Relaxed structures: Fm-3m HfO2(110) on R-3 CaMgC2O6(10-11)

3 cells of HfO2(110) on 2 of CaMgC2O6(10-11), with [001] along [1-210]; the film is strained by +1.8% and −4.7% in the plane and +0.4% along its normal. The learned potential PET-MAD placed the film on the substrate, for up to three pairs of terminations. DFT then relaxed up to 6 Å on each side of the interface, with the rest of the substrate held and the rest of the film rigid, and the same atoms of each slab alone.

The interface (20 C, 10 Ca, 33 Hf, 10 Mg and 126 O atoms), relaxed in r2SCAN+rVV10:
199
Lattice="4.7992 0 0 0 10.8837 0 0 0 53.76" pbc="T T F"
O 4.601 6.489 6.905
Ca 2.394 5.695 7.223
O 1.514 3.619 7.29
O 3.517 2.691 7.693
C 0.131 7.304 7.834
O 1.379 7.641 7.919
C 2.294 2.821 7.965
O 4.086 7.708 8.718
Mg 0.091 3.424 8.938
O 1.741 2.249 8.987
O 0.888 10.18 9.038
O 3.446 4.984 9.146
Mg 2.429 8.933 9.074
O 1.296 5.102 9.691
O 3.596 10.374 9.782
C 2.531 5.1 10.041
C 0.078 10.407 9.971
O 4.251 2.74 10.783
O 1.898 8.053 10.819
Ca 2.422 1.189 10.907
Ca 4.796 6.663 10.935
O 2.881 5.322 11.239
O 0.504 10.729 11.159
C 4.783 2.986 11.926
C 2.4 8.382 11.958
O 1.261 2.995 12.055
O 3.675 8.405 12.09
O 3.17 0.282 13.011
O 4.029 3.195 12.951
Mg 2.4 4.459 12.981
O 0.77 5.724 13.011
O 1.63 8.637 12.951
Mg 0 9.901 12.981
O 1.119 0.507 13.867
O 3.518 5.949 13.867
C 2.4 0.529 14.016
C 0 5.97 14.016
O 1.889 3.688 14.825
O 4.288 9.13 14.825
Ca 0 2.268 14.991
Ca 2.4 7.709 14.991
O 2.91 0.847 15.156
O 0.511 6.289 15.156
C 2.4 4.006 15.966
C 0 9.448 15.966
O 3.68 4.028 16.115
O 1.281 9.47 16.115
Mg 2.4 0.076 17
O 0.77 1.34 17.03
O 1.63 4.253 16.97
Mg 0 5.518 17
O 3.17 6.782 17.03
O 4.029 9.695 16.97
O 3.518 1.565 17.886
O 1.119 7.007 17.886
C 0 1.587 18.035
C 2.4 7.029 18.035
O 4.288 4.746 18.844
O 1.889 10.188 18.844
Ca 2.4 3.326 19.01
Ca 0 8.767 19.01
O 0.511 1.905 19.176
O 2.91 7.347 19.176
C 0 5.064 19.985
C 2.4 10.506 19.985
O 1.281 5.086 20.134
O 3.68 10.528 20.134
Mg 0 1.134 21.02
O 3.17 2.398 21.05
O 4.029 5.311 20.989
Mg 2.4 6.576 21.02
O 0.77 7.84 21.05
O 1.63 10.753 20.989
O 1.113 2.628 21.886
C 2.387 2.647 22.035
O 3.553 8.061 21.98
C 0.031 8.059 22.08
O 1.938 5.681 22.754
O 4.287 0.312 22.873
Ca 4.771 4.383 23.025
Ca 2.387 9.866 23.123
O 2.882 2.962 23.18
O 0.593 8.303 23.22
C 2.293 5.926 23.956
C 4.679 0.611 24.078
O 1.153 0.6 24.313
O 3.533 6.034 24.268
Mg 2.286 2.133 24.929
O 1.375 5.981 24.854
O 3.837 0.849 24.987
O 0.518 3.229 25.015
Mg 0.016 7.55 25.023
O 3.196 8.812 25.101
O 3.31 3.525 25.982
C 4.593 3.549 26.017
C 2.678 8.216 26.109
O 1.448 8.166 26.341
O 3.54 7.488 26.829
Ca 2.151 5.515 27.037
O 0.362 3.96 27.097
O 0.947 6.195 28.711
O 3.121 1.937 28.8
O 3.303 5.371 28.929
O 0.676 9.319 28.921
O 3.09 9.416 28.921
O 0.717 1.867 29.03
Hf 4.373 7.644 28.975
Hf 4.268 3.548 29.051
Hf 4.304 0.179 29.171
O 0.741 3.967 30.545
Hf 1.942 5.702 30.542
O 3.156 7.46 30.583
Hf 1.931 9.26 30.625
Hf 1.902 1.997 30.687
O 0.716 0.108 30.815
O 3.104 0.279 30.783
O 3.117 3.67 30.795
O 0.752 7.503 30.8
O 0.708 2.087 32.422
O 3.099 5.678 32.436
Hf 4.3 3.861 32.541
O 0.711 5.614 32.516
Hf 4.343 7.452 32.54
O 3.112 9.252 32.459
Hf 4.307 0.181 32.579
O 3.128 1.978 32.62
O 0.7 9.264 32.601
O 0.721 0.201 34.308
O 3.111 0.2 34.309
Hf 1.916 2.015 34.309
O 0.721 3.828 34.308
O 3.111 3.828 34.309
Hf 1.916 5.643 34.309
O 0.721 7.456 34.308
O 3.111 7.456 34.309
Hf 1.916 9.271 34.309
Hf 4.316 0.201 36.097
O 0.712 2.014 36.097
O 3.121 2.014 36.096
Hf 4.316 3.829 36.097
O 0.712 5.642 36.097
O 3.121 5.642 36.096
Hf 4.316 7.457 36.097
O 0.712 9.27 36.097
O 3.121 9.27 36.096
O 0.721 0.201 37.885
O 3.111 0.2 37.886
Hf 1.916 2.015 37.885
O 0.721 3.828 37.885
O 3.111 3.828 37.886
Hf 1.916 5.643 37.885
O 0.721 7.456 37.885
O 3.111 7.456 37.886
Hf 1.916 9.271 37.885
Hf 4.316 0.201 39.674
O 0.712 2.014 39.674
O 3.121 2.014 39.673
Hf 4.316 3.829 39.674
O 0.712 5.642 39.674
O 3.121 5.642 39.673
Hf 4.316 7.457 39.674
O 0.712 9.27 39.674
O 3.121 9.27 39.673
O 0.721 0.201 41.462
O 3.111 0.2 41.462
Hf 1.916 2.015 41.462
O 0.721 3.828 41.462
O 3.111 3.828 41.462
Hf 1.916 5.643 41.462
O 0.721 7.456 41.462
O 3.111 7.456 41.462
Hf 1.916 9.271 41.462
Hf 4.317 0.203 43.19
Hf 4.317 3.831 43.19
Hf 4.317 7.459 43.19
O 0.725 2.014 43.257
O 3.13 2.014 43.253
O 0.725 5.641 43.257
O 3.13 5.642 43.253
O 0.725 9.269 43.257
O 3.13 9.27 43.253
O 0.717 0.199 45.034
O 3.095 0.2 45.037
O 0.717 3.827 45.034
O 3.095 3.828 45.037
O 0.717 7.455 45.034
O 3.095 7.456 45.037
Hf 1.912 2.013 45.177
Hf 1.912 5.641 45.177
Hf 1.912 9.268 45.177
Hf 4.311 0.201 46.631
Hf 4.311 3.829 46.631
Hf 4.311 7.457 46.631
O 0.688 2.012 46.858
O 3.147 2.014 46.863
O 0.688 5.64 46.858
O 3.147 5.642 46.863
O 0.688 9.268 46.858
O 3.147 9.27 46.863

The strained slab of Fm-3m HfO2(110) alone (33 Hf and 66 O atoms), relaxed in r2SCAN+rVV10:
99
Lattice="4.7992 0 0 0 10.8837 0 0 0 32" pbc="T T F"
O 0.691 2.025 7.029
O 3.152 2.025 7.029
O 0.691 5.653 7.029
O 3.152 5.653 7.029
O 0.691 9.281 7.029
O 3.152 9.281 7.029
Hf 4.32 0.212 7.255
Hf 4.32 3.84 7.255
Hf 4.32 7.468 7.255
Hf 1.92 2.025 8.697
Hf 1.92 5.653 8.697
Hf 1.92 9.281 8.697
O 0.732 0.211 8.85
O 3.107 0.212 8.85
O 0.732 3.839 8.85
O 3.107 3.839 8.85
O 0.732 7.467 8.85
O 3.107 7.467 8.85
O 0.721 2.026 10.633
O 3.126 2.025 10.634
O 0.721 5.654 10.633
O 3.126 5.653 10.634
O 0.721 9.281 10.633
O 3.126 9.281 10.634
Hf 4.321 0.212 10.687
Hf 4.321 3.84 10.687
Hf 4.321 7.468 10.687
O 0.727 0.212 12.422
O 3.117 0.211 12.423
Hf 1.921 2.026 12.423
O 0.727 3.84 12.422
O 3.117 3.839 12.423
Hf 1.921 5.654 12.423
O 0.727 7.468 12.422
O 3.117 7.467 12.423
Hf 1.921 9.282 12.423
Hf 4.321 0.212 14.211
O 0.717 2.025 14.212
O 3.126 2.026 14.211
Hf 4.321 3.84 14.211
O 0.717 5.653 14.212
O 3.126 5.654 14.211
Hf 4.321 7.468 14.211
O 0.717 9.281 14.212
O 3.126 9.281 14.211
O 0.727 0.212 15.999
O 3.117 0.211 16
Hf 1.921 2.026 16
O 0.727 3.84 15.999
O 3.117 3.839 16
Hf 1.921 5.654 16
O 0.727 7.468 15.999
O 3.117 7.467 16
Hf 1.921 9.282 16
Hf 4.321 0.212 17.788
O 0.717 2.025 17.788
O 3.126 2.026 17.788
Hf 4.321 3.84 17.788
O 0.717 5.653 17.788
O 3.126 5.654 17.788
Hf 4.321 7.468 17.788
O 0.717 9.281 17.788
O 3.126 9.281 17.788
O 0.727 0.212 19.576
O 3.117 0.211 19.577
Hf 1.921 2.026 19.576
O 0.727 3.84 19.576
O 3.117 3.839 19.577
Hf 1.921 5.654 19.576
O 0.727 7.468 19.576
O 3.117 7.467 19.577
Hf 1.921 9.282 19.576
Hf 4.322 0.215 21.305
Hf 4.322 3.842 21.305
Hf 4.322 7.47 21.305
O 0.731 2.025 21.372
O 3.136 2.025 21.368
O 0.731 5.653 21.372
O 3.136 5.653 21.368
O 0.731 9.281 21.372
O 3.136 9.281 21.368
O 0.723 0.21 23.149
O 0.723 3.838 23.149
O 0.723 7.466 23.149
O 3.1 0.211 23.151
O 3.1 3.839 23.151
O 3.1 7.467 23.151
Hf 1.917 2.024 23.291
Hf 1.917 5.652 23.291
Hf 1.917 9.28 23.291
Hf 4.316 0.213 24.745
Hf 4.316 3.84 24.745
Hf 4.316 7.468 24.745
O 0.694 2.023 24.972
O 3.152 2.025 24.977
O 0.694 5.651 24.972
O 3.152 5.653 24.977
O 0.694 9.279 24.972
O 3.152 9.281 24.977
